Relaxed structures from a DFT study of MoCpN(CO)2 adsorbed on Mo(110)

They can include metastable forms and reference structures, such as a clean host or a free molecule. Learned potentials proposed many of the starting structures, and made any amorphous part.

A slab (C7H5Mo101NO2), relaxed in rev-vdW-DF2 with the first 50 atoms held:
116
Lattice="13.6343 0 0 -4.5448 12.8545 0 0 0 25" pbc="T T F"
Mo 0 0 6
Mo 2.727 0 6
Mo 5.454 0 6
Mo 8.181 0 6
Mo 10.907 0 6
Mo -0.909 2.571 6
Mo 1.818 2.571 6
Mo 4.545 2.571 6
Mo 7.272 2.571 6
Mo 9.998 2.571 6
Mo -1.818 5.142 6
Mo 0.909 5.142 6
Mo 3.636 5.142 6
Mo 6.363 5.142 6
Mo 9.089 5.142 6
Mo -2.727 7.713 6
Mo 0 7.713 6
Mo 2.727 7.713 6
Mo 5.454 7.713 6
Mo 8.181 7.713 6
Mo -3.636 10.284 6
Mo -0.909 10.284 6
Mo 1.818 10.284 6
Mo 4.545 10.284 6
Mo 7.272 10.284 6
Mo 0.909 1.286 8.226
Mo 3.636 1.286 8.226
Mo 6.363 1.286 8.226
Mo 9.089 1.286 8.226
Mo 11.816 1.286 8.226
Mo 0 3.856 8.226
Mo 2.727 3.856 8.226
Mo 5.454 3.856 8.226
Mo 8.181 3.856 8.226
Mo 10.907 3.856 8.226
Mo -0.909 6.427 8.226
Mo 1.818 6.427 8.226
Mo 4.545 6.427 8.226
Mo 7.272 6.427 8.226
Mo 9.999 6.427 8.226
Mo -1.818 8.998 8.226
Mo 0.909 8.998 8.226
Mo 3.636 8.998 8.226
Mo 6.363 8.998 8.226
Mo 9.089 8.998 8.226
Mo -2.727 11.569 8.226
Mo 0 11.569 8.226
Mo 2.727 11.569 8.226
Mo 5.454 11.569 8.226
Mo 8.181 11.569 8.226
Mo 0.022 0.033 10.427
Mo 5.455 -0.001 10.442
Mo 10.923 0.015 10.437
Mo 7.276 2.567 10.446
Mo 3.612 5.11 10.427
Mo 2.718 7.693 10.438
Mo 5.422 7.676 10.423
Mo -0.903 10.281 10.446
Mo 7.295 10.326 10.422
Mo 2.736 0 10.452
Mo -0.912 2.583 10.456
Mo 1.815 2.573 10.464
Mo 4.548 2.563 10.452
Mo 9.995 2.57 10.459
Mo 0.896 5.141 10.456
Mo 6.364 5.137 10.471
Mo 9.078 5.155 10.466
Mo 11.805 5.15 10.462
Mo 0 7.717 10.459
Mo 8.193 7.704 10.474
Mo 10.89 7.72 10.466
Mo -3.631 10.284 10.471
Mo 1.844 10.268 10.493
Mo 4.568 10.267 10.499
Mo 3.659 12.835 10.492
Mo 6.449 8.937 12.515
Mo 0.913 1.298 12.576
Mo 3.637 1.285 12.598
Mo 6.362 1.293 12.602
Mo 9.099 1.296 12.586
Mo 11.82 1.27 12.577
Mo 2.716 3.848 12.576
Mo 5.449 3.786 12.571
Mo -0.013 3.866 12.598
Mo 8.171 3.864 12.601
Mo 10.9 3.867 12.588
Mo -0.922 6.431 12.588
Mo 1.833 6.43 12.577
Mo 4.506 6.378 12.588
Mo 9.96 6.455 12.616
Mo -1.828 9.005 12.601
Mo 0.903 8.986 12.586
Mo -2.663 11.596 12.571
Mo -0.008 11.567 12.602
Mo 8.214 11.621 12.588
Mo 7.266 6.346 12.72
Mo 9.163 9.031 12.721
Mo 2.64 11.631 12.681
Mo 3.648 8.963 12.777
Mo 5.489 11.57 12.772
N 3.903 10.739 13.914
C 5.265 7.951 14.068
C 6.982 10.384 14.065
O 5.671 6.682 14.344
O 8.31 10.429 14.352
Mo 5.287 9.76 14.956
H 7.532 8.925 16.828
H 5.284 7.43 16.907
C 5.332 8.515 16.949
C 6.516 9.299 16.916
H 6.813 11.523 16.914
H 3.166 9.111 17.039
C 4.213 9.403 17.017
C 4.713 10.737 17.024
C 6.134 10.675 16.951
H 4.113 11.643 17.035

A slab (C7H5Mo101NO2), relaxed in rev-vdW-DF2 with the first 50 atoms held:
116
Lattice="13.6343 0 0 -4.5448 12.8545 0 0 0 25" pbc="T T F"
Mo 0 0 6
Mo 2.727 0 6
Mo 5.454 0 6
Mo 8.181 0 6
Mo 10.907 0 6
Mo -0.909 2.571 6
Mo 1.818 2.571 6
Mo 4.545 2.571 6
Mo 7.272 2.571 6
Mo 9.998 2.571 6
Mo -1.818 5.142 6
Mo 0.909 5.142 6
Mo 3.636 5.142 6
Mo 6.363 5.142 6
Mo 9.089 5.142 6
Mo -2.727 7.713 6
Mo 0 7.713 6
Mo 2.727 7.713 6
Mo 5.454 7.713 6
Mo 8.181 7.713 6
Mo -3.636 10.284 6
Mo -0.909 10.284 6
Mo 1.818 10.284 6
Mo 4.545 10.284 6
Mo 7.272 10.284 6
Mo 0.909 1.286 8.226
Mo 3.636 1.286 8.226
Mo 6.363 1.286 8.226
Mo 9.089 1.286 8.226
Mo 11.816 1.286 8.226
Mo 0 3.856 8.226
Mo 2.727 3.856 8.226
Mo 5.454 3.856 8.226
Mo 8.181 3.856 8.226
Mo 10.907 3.856 8.226
Mo -0.909 6.427 8.226
Mo 1.818 6.427 8.226
Mo 4.545 6.427 8.226
Mo 7.272 6.427 8.226
Mo 9.999 6.427 8.226
Mo -1.818 8.998 8.226
Mo 0.909 8.998 8.226
Mo 3.636 8.998 8.226
Mo 6.363 8.998 8.226
Mo 9.089 8.998 8.226
Mo -2.727 11.569 8.226
Mo 0 11.569 8.226
Mo 2.727 11.569 8.226
Mo 5.454 11.569 8.226
Mo 8.181 11.569 8.226
Mo 2.722 0.003 10.447
Mo 8.194 0.026 10.432
Mo 4.54 2.575 10.444
Mo 0.891 5.137 10.438
Mo 6.37 5.133 10.436
Mo 11.803 5.118 10.428
Mo 8.181 7.711 10.444
Mo 1.859 10.314 10.431
Mo 5.459 0.004 10.462
Mo 1.817 2.577 10.454
Mo 7.268 2.574 10.452
Mo 9.999 2.568 10.463
Mo 12.725 2.561 10.456
Mo 9.087 5.139 10.451
Mo 3.616 5.158 10.487
Mo -2.719 7.713 10.478
Mo -0.006 7.696 10.458
Mo 2.703 7.73 10.497
Mo 5.439 7.72 10.481
Mo -3.625 10.277 10.462
Mo -0.914 10.282 10.473
Mo 4.541 10.308 10.455
Mo 7.27 10.275 10.452
Mo -4.542 12.847 10.457
Mo 6.368 12.852 10.461
Mo 0.907 1.282 12.59
Mo 3.618 1.304 12.601
Mo 6.35 1.318 12.582
Mo 9.097 1.297 12.578
Mo 11.821 1.276 12.597
Mo 2.715 3.842 12.582
Mo 5.462 3.828 12.603
Mo 8.174 3.841 12.595
Mo -0.004 3.878 12.578
Mo 10.907 3.853 12.577
Mo -0.934 6.376 12.612
Mo 7.29 6.416 12.598
Mo 9.942 6.394 12.573
Mo 6.375 9 12.583
Mo 9.111 8.987 12.6
Mo 0.89 9.172 12.608
Mo -2.736 11.554 12.608
Mo -0.087 11.637 12.587
Mo 5.455 11.559 12.57
Mo 8.191 11.569 12.59
Mo 4.649 6.325 12.66
Mo 3.677 8.95 12.749
Mo -1.877 8.968 12.724
Mo 2.732 11.618 12.659
Mo 1.773 6.436 12.759
N 3.385 7.199 13.9
C 0.313 7.684 14.062
C 2.325 10.014 14.228
O -1.023 7.615 14.335
O 2.474 11.236 14.678
Mo 2.049 8.174 14.984
H 1.863 5.847 16.94
H -0.203 7.595 16.937
C 1.944 6.93 16.978
H 4.161 7.272 16.983
C 3.154 7.683 17.013
C 0.852 7.855 16.979
C 2.815 9.065 17.021
C 1.389 9.17 17.011
H 3.511 9.9 17.014
H 0.824 10.098 16.985
